Relaxed structures: amorphous Co68P14Mo12C6

A learned potential made each cell by melting and quenching, and DFT then relaxed it at 0 K.

A cell of the glass, with its volume free (6 C, 68 Co, 12 Mo and 14 P atoms), relaxed in r2SCAN:
100
Lattice="10.3797 0 0 0 10.3797 0 0 0 10.3797" pbc="T T T"
Co 7.057 2.386 0.017
Co 2.347 5.228 0.201
Co 6.238 6.622 0.388
Co 2.792 1.793 0.535
P 7.098 4.505 0.546
Co 7.244 10.234 0.589
Mo 4.668 3.692 0.733
Co 5.234 1.116 1.214
Co 0.881 6.81 1.237
P 9.824 8.363 1.214
Co 10.311 1.922 1.349
Mo 5.266 8.868 1.398
Mo 8.77 6.109 1.481
Co 0.261 4.455 1.621
Co 4.086 6.323 1.671
P 8.105 1.449 1.783
Co 2.363 3.623 1.958
Co 7.685 8.297 2.132
Co 2.916 9.998 2.114
Co 8.39 3.553 2.17
P 2.51 7.833 2.171
Co 9.395 10.165 2.402
Co 6.16 4.915 2.486
P 5.945 7.004 2.685
P 1.018 0.555 2.757
Co 3.955 2.075 2.916
P 4.059 4.557 3.039
Co 6.816 0.135 3.076
Co 6.295 2.513 3.088
Co 2.099 5.885 3.297
C 1.057 4.346 3.479
Co 10.047 7.604 3.469
P 4.645 10.188 3.471
Co 0.263 2.632 3.627
Co 9.685 5.07 3.691
Co 4.051 7.984 3.692
Co 7.726 6.41 3.799
P 8.476 9.093 4.036
Co 8.458 1.799 4.145
Co 7.479 4.137 4.326
Co 6.31 8.481 4.337
Co 1.812 8.88 4.308
Co 2.543 0.849 4.392
Co 2.589 3.435 4.359
C 1.158 6.979 4.593
Co 10.255 0.113 4.751
Co 5.429 6.108 4.79
Co 5.322 1.235 4.946
Co 5.07 3.695 4.876
C 8.754 5.616 5.311
Co 1.031 5.131 5.459
Co 2.873 6.752 5.573
Co 8.383 7.536 5.639
Co 9.361 3.765 5.692
C 4.568 7.532 5.716
Co 1.151 2.299 5.827
Mo 3.939 9.519 5.833
Mo 7.479 10.259 5.845
Co 7.164 2.49 6.01
Mo 0.521 7.739 6.376
Co 2.948 4.189 6.492
Co 7.102 5.283 6.463
Co 1.528 10.328 6.516
Mo 3.478 1.729 6.648
Co 6.138 8.014 6.662
Mo 9.424 1.572 6.847
P 9.559 9.624 6.933
Co 4.712 5.573 7.068
Co 9.473 5.732 7.143
Co 5.35 3.216 7.162
Co 5.674 0.477 7.322
Mo 0.578 3.805 7.715
Co 3.914 7.744 7.704
Co 8.296 7.949 7.865
Co 8.232 3.685 8.027
Mo 1.973 6.096 7.986
P 1.943 8.704 8.041
Co 3.495 10.216 8.239
P 7.136 1.788 8.292
Co 1.616 1.61 8.386
P 6.24 6.669 8.436
Co 8.052 10.223 8.591
C 9.593 6.838 8.666
Co 3.356 3.717 8.793
Co 5.972 4.405 9.012
Mo 5.696 8.948 9.115
Co 4.817 1.847 9.215
Co 9.517 1.85 9.232
Co 8.085 5.824 9.249
Co 4.239 5.993 9.49
Co 0.341 8.041 9.497
Co 0.143 5.555 9.65
Co 1.68 10.104 9.924
C 0.768 1.34 10.137
Co 1.147 3.313 10.073
Co 8.112 8.224 10.146
Mo 2.975 7.981 10.186
Co 9.174 3.827 10.261
Co 9.717 10.177 10.294
P 3.887 10.316 10.365

A cell of the glass, with its volume free (6 C, 68 Co, 12 Mo and 14 P atoms), relaxed in r2SCAN:
100
Lattice="10.3733 0 0 0 10.3733 0 0 0 10.3733" pbc="T T T"
Co 5.267 1.677 0.156
Co 3.567 3.651 0.166
Co 5.127 5.816 0.19
Co 1.033 4.037 0.253
P 2.99 9.952 0.366
Co 3.433 7.814 0.68
Co 7.6 0.953 0.777
Co 7.312 4.741 0.838
Co 5.3 9.821 1.107
Mo 9.213 3.032 1.16
Co 1.344 6.608 1.236
P 9.711 7.753 1.248
P 5.465 3.491 1.28
Co 9.598 5.523 1.282
Co 1.129 9.069 1.541
Co 7.593 9.093 1.515
Co 10.021 0.673 1.709
Mo 2.408 1.643 1.674
Co 3.416 5.579 1.838
Mo 5.43 7.534 2.37
Co 7.281 2.905 2.54
Co 7.889 6.917 2.457
Co 3.299 9.644 2.527
Co 0.787 3.955 2.585
Co 5.919 5.079 2.715
Mo 5.507 1.245 2.834
C 0.756 2.005 2.771
Co 3.725 3.467 2.786
P 8.11 0.768 2.936
Co 9.384 9.002 3.126
C 5.209 9.594 3.089
Co 2.545 7.503 3.183
Co 0.286 6.292 3.342
Mo 8.566 4.727 3.505
Co 9.557 2.317 3.708
Mo 1.087 0.094 3.782
P 2.235 4.918 3.886
Co 4.193 5.887 4.252
Mo 6.978 9.458 4.343
Co 1.92 2.522 4.39
Co 6.566 6.71 4.439
P 0.54 8.136 4.545
Co 4.45 8.428 4.452
Mo 3.653 0.571 4.565
Co 8.863 7.169 4.618
Co 4.725 2.975 4.822
P 6.371 4.434 4.768
Co 7.413 2.447 4.93
Co 0.221 4.424 5.043
Co 1.769 6.475 5.338
Co 2.363 8.923 5.511
Co 5.838 1.032 5.794
C 7.799 0.591 5.905
Mo 9.387 9.68 5.876
Co 9.457 1.945 6.101
Co 8.137 4.878 6.124
P 5.686 7.94 6.077
Co 1.259 0.647 6.195
Mo 3.142 4.384 6.159
P 1.301 2.745 6.529
Co 5.695 5.683 6.487
Co 10.021 6.452 6.507
Co 3.691 7.024 6.458
Co 7.709 7.387 6.525
Co 4.373 9.678 6.705
Co 3.468 1.79 6.83
Co 5.936 3.356 6.992
Co 6.856 9.545 7.033
Co 1.102 8.113 7.279
Co 10.273 4.096 7.393
P 8.287 3.21 7.618
Co 1.753 5.87 7.661
Co 8.151 0.924 7.933
Co 2.399 9.948 7.951
Co 5.493 1.064 8.127
P 8.491 6.224 8.105
Co 9.145 8.445 8.132
P 10.349 10.314 8.14
Co 5.737 7.469 8.236
Co 4.256 5.246 8.324
P 4.378 3.046 8.528
Co 2.077 3.459 8.497
Co 3.291 7.666 8.548
Co 6.72 5.042 8.685
C 0.684 4.824 8.955
Co 4.485 9.577 9.189
Mo 9.99 2.187 9.312
Co 3.212 1.363 9.361
Co 0.011 6.581 9.351
Co 7.003 9.535 9.423
C 6.811 1.024 9.465
Co 7.325 2.802 9.503
Co 9.107 4.549 9.5
Co 1.384 8.366 9.666
Co 2.562 5.805 9.871
Co 1.096 0.406 10.046
C 1.68 2.314 10.086
Mo 7.807 7.024 10.241
P 5.613 7.987 10.321
Co 9.394 9.486 10.255

A cell of the glass, with its volume free (6 C, 68 Co, 12 Mo and 14 P atoms), relaxed in r2SCAN:
100
Lattice="10.3667 0 0 0 10.3667 0 0 0 10.3667" pbc="T T T"
Co 7.522 4.342 0.123
Co 1.236 4.522 0.146
Co 3.568 4.048 0.197
Co 3.842 1.747 0.386
Co 7.345 1.689 0.432
Co 2.813 6.396 0.418
Co 1.172 1.104 0.51
Mo 7.592 9.489 0.567
P 3.208 10.087 0.65
Co 0.509 6.81 0.846
Co 4.264 8.266 0.796
C 0.707 2.959 1.132
Co 5.613 3.124 1.09
Co 10.035 9.076 1.067
Co 5.353 0.228 1.5
Co 8.683 7.021 1.695
Co 9.119 0.967 1.803
Co 9.729 4.524 1.83
Co 2.451 3.058 1.944
P 7.932 3.155 1.906
Co 6.266 7.832 1.936
Co 6.884 5.506 2.072
Co 2.028 8.513 2.058
Co 4.397 4.824 2.242
P 3.924 6.943 2.515
Co 2.695 0.56 2.557
Mo 1.8 5.632 2.669
P 0.499 10.142 2.684
Co 0.59 1.965 2.827
Co 7.026 1.049 2.965
Co 4.566 2.118 2.971
Co 8.46 9.161 2.97
Co 0.088 7.582 3.166
Co 4.28 9.045 3.258
Co 6.376 3.582 3.39
P 6.381 9.339 3.62
Co 8.855 2.844 3.889
P 3.191 3.806 3.884
Co 7.497 7.204 3.896
Co 0.778 3.912 3.962
Co 9.127 5.494 3.995
Co 2.45 7.588 4.146
C 3.346 -0.001 4.285
Co 9.403 0.434 4.289
P 6.146 5.493 4.498
Co 3.951 5.753 4.544
Co 1.439 10.134 4.6
Co 2.848 1.791 4.762
Co 5.123 0.34 4.934
P 6.604 1.99 4.864
Co 0.765 6.122 5.105
Co 5.554 7.788 5.225
Co 9.3 7.938 5.181
Co 0.444 2.006 5.442
Co 4.855 3.358 5.463
Co 7.369 3.91 5.612
Co 7.483 9.758 5.555
P 1.036 8.302 5.693
Co 3.341 9.136 5.791
Co 9.763 4.178 5.88
Co 8.594 1.711 6.148
Co 7.634 6.175 6.132
Mo 2.364 4.088 6.2
Co 2.715 6.748 6.561
Co 9.939 10.002 6.616
C 4.535 7.69 6.803
Co 1.863 0.743 6.883
Co 6.394 1.512 6.941
Mo 5.021 5.567 6.857
C 1.188 5.653 6.996
Co 4.044 1.678 7.086
C 1.119 2.719 7.073
P 8.32 8.193 7.061
Co 9.818 6.394 7.224
Mo 5.135 9.727 7.303
C 4.025 3.643 7.396
Co 1.664 8.762 7.665
Co 6.322 7.573 7.82
Mo 8.338 3.818 7.908
Co 10.159 1.845 8.025
Co 0.523 4.286 8.146
Co 7.556 9.883 8.166
P 6.906 5.535 8.51
Co 3.183 5.097 8.553
P 7.745 1.668 8.691
Mo 3.73 7.687 8.727
P 0.833 0.031 8.823
Co 3.199 0.09 8.823
Mo 2.396 2.604 8.752
Mo 5.479 3.41 8.819
Co 1.332 6.597 8.79
Mo 9.665 8.308 9.111
Co 5.608 0.774 9.322
P 5.767 8.794 9.602
Mo 9.384 5.685 9.669
Co 9.285 0.478 9.805
Co 7.343 7.004 10.139
Co 1.76 8.703 10.082
Co 9.638 2.916 10.213
Mo 5.22 5.819 10.308

A cell of the glass, with its volume free (6 C, 68 Co, 12 Mo and 14 P atoms), relaxed in r2SCAN:
100
Lattice="10.3833 0 0 0 10.3833 0 0 0 10.3833" pbc="T T T"
C 7.568 5.62 0.02
Co 0.806 0.098 0.245
P 4.814 4.018 0.285
Co 7.831 8.851 0.287
Co 9.18 6.452 0.486
C 2.505 7.274 0.462
Co 4.792 10.239 0.783
P 2.88 0.798 0.928
Co 4.214 6.428 0.932
Mo 0.269 4.224 0.961
Co 0.751 8.133 1.009
Co 9.199 0.387 1.329
P 7.68 2.083 1.321
Co 8.136 4.372 1.416
Co 6.782 6.583 1.45
Co 5.489 2 1.612
Co 3.167 3.079 1.714
P 5.538 8.416 1.683
Co 6.948 10.255 1.903
Mo 1.966 6.01 2.135
Co 1.225 1.779 2.298
Co 5.359 4.521 2.271
Co 9.059 8.429 2.269
Mo 3.039 8.659 2.283
Co 9.461 2.501 2.609
Co 9.853 6.11 2.605
Co 0.587 10.028 2.749
Co 3.615 0.756 2.984
Co 7.121 2.943 3.325
P 3.482 4.506 3.3
P 7.108 5.322 3.254
Co 0.887 3.94 3.382
Co 6.974 8.332 3.393
Mo 4.831 6.852 3.455
Co 0.727 7.871 3.692
Co 5.899 0.572 3.754
Mo 8.496 0.057 3.911
Co 4.851 2.626 3.918
Co 8.987 4.572 4.146
Co 2.504 2.548 4.29
P 4.322 9.295 4.375
P 0.384 5.86 4.64
Co 2.81 7.541 4.598
Co 2.217 10.009 4.59
P 8.786 2.382 4.733
Co 5.15 4.786 4.854
Co 8.881 7.95 4.894
Co 0.323 1.374 4.999
Co 2.503 5.193 5.021
Co 6.874 6.506 5.037
P 0.063 9.473 5.073
Co 7.2 4.02 5.529
Co 4.326 0.888 5.696
Co 6.894 1.615 5.716
Mo 6.387 9.342 5.69
Co 3.863 3.315 6.16
Mo 0.819 3.819 6.185
Co 4.163 6.35 6.241
P 2.171 1.52 6.285
Co 9.187 5.706 6.44
Co 3.578 8.758 6.462
Co 8.976 0.279 6.552
Mo 1.171 7.067 6.67
Co 9.016 2.917 6.829
P 7.7 7.483 6.783
Co 1.224 9.927 6.828
C 6.202 0.442 7.132
Co 6.585 5.544 7.266
Co 9.522 8.496 7.342
Co 2.463 5.079 7.59
Co 5.632 7.748 7.56
Co 5.272 2 7.742
P 6.916 3.472 7.654
C 0.253 5.389 7.721
Co 0.194 1.539 8.027
C 4.92 6.009 7.988
Co 7.682 1.437 8.129
Co 2.643 2.733 8.09
C 2.79 9.199 8.148
Co 7.288 9.448 8.2
Co 4.615 4.18 8.383
Mo 4.719 10.001 8.456
Co 2.271 0.561 8.759
Co 0.582 3.768 8.778
Mo 3.36 7.188 8.782
Co 1.084 8.658 8.802
Mo 8.681 4.684 8.914
Co 7.731 7.103 8.935
Co 9.3 10.316 9.188
Mo 0.997 6.167 9.582
P 9.588 8.123 9.596
Co 5.828 5.763 9.68
Co 4.139 2.005 9.867
Co 6.721 3.109 9.884
Co 5.675 8.262 9.905
Co 2.737 4.421 10.018
Co 6.722 0.667 10.056
Co 9.298 2.278 10.052
Co 1.56 2.31 10.294
Co 2.908 9.11 10.281
